Relaxed surfaces of RbHfSe2 (P-3m1)

Miller indices refer to the conventional cell with roughly a = 3.7 Å, c = 8.5 Å. A slab's termination, or an adsorbate's site, needn't be the most stable one. Unless it was free, the lattice is the bulk crystal's, which may come from another functional.

A (0001) slab (4 Hf, 4 Rb and 8 Se atoms), relaxed in r2SCAN+rVV10:
16
Lattice="3.8318 0 0 0 6.6369 0 0 0 32.3319" pbc="T T F"
Rb 0 6.566 8.023
Se 0 2.213 10.485
Se 1.916 5.521 10.52
Hf 1.916 3.287 12.035
Hf 0 0.022 12.066
Se 0 4.418 13.621
Se 1.916 1.109 13.658
Rb 1.916 3.336 16.164
Rb 0 6.62 16.168
Se 0 2.21 18.674
Se 1.916 5.537 18.711
Hf 0 0.031 20.297
Hf 1.916 3.296 20.266
Se 1.916 1.106 21.847
Se 0 4.435 21.812
Rb 1.916 3.389 24.309

A (0001) slab (2 Hf, 2 Rb and 4 Se atoms), relaxed in r2SCAN+rVV10 with the first 3 atoms held:
8
Lattice="3.8318 0 0 -1.9159 3.3184 0 0 0 29.7984" pbc="T T F"
Hf 0 0 12.058
Se 1.916 1.106 13.632
Rb 0 0 16.166
Rb 0 0 7.94
Se 0 2.212 10.482
Se 0 2.212 18.687
Hf 0 0 20.307
Se 1.916 1.106 21.795

A (10-12) slab (6 Hf, 6 Rb and 12 Se atoms), relaxed in r2SCAN+rVV10:
24
Lattice="3.8318 0 0 0 10.5617 0 0 0 29.0648" pbc="T T F"
Rb 1.916 8.656 7.702
Se 1.916 1.418 7.89
Se 1.916 5.037 8.162
Hf 0 3.159 8.532
Se 0 9.687 10.355
Hf 1.916 1.04 10.648
Rb 0 6.407 10.662
Se 0 2.952 11.053
Hf 0 9.661 13.024
Se 1.916 7.725 13.193
Rb 1.916 4.391 13.313
Se 1.916 0.94 13.353
Se 0 5.587 15.712
Rb 0 2.136 15.752
Se 0 9.363 15.872
Hf 1.916 7.427 16.041
Se 1.916 3.574 18.012
Rb 1.916 0.119 18.403
Hf 0 5.487 18.417
Se 1.916 7.401 18.71
Hf 1.916 3.368 20.533
Se 0 1.49 20.903
Se 0 5.109 21.175
Rb 0 8.432 21.363
